Relaxed crystal structures

AgCuHgSnTe4 (I-4), relaxed in HSE06+D3:
{"group": "I-4", "cell": {"a": 6.274, "c": 12.356}, "sites": [["Ag", "2a", 0, 0, 0], ["Cu", "2b", 0, 0, 0.5], ["Hg", "2c", 0, 0.5, 0.25], ["Sn", "2d", 0, 0.5, 0.75], ["Te", "8g", 0.2339, 0.2413, 0.6154]]}
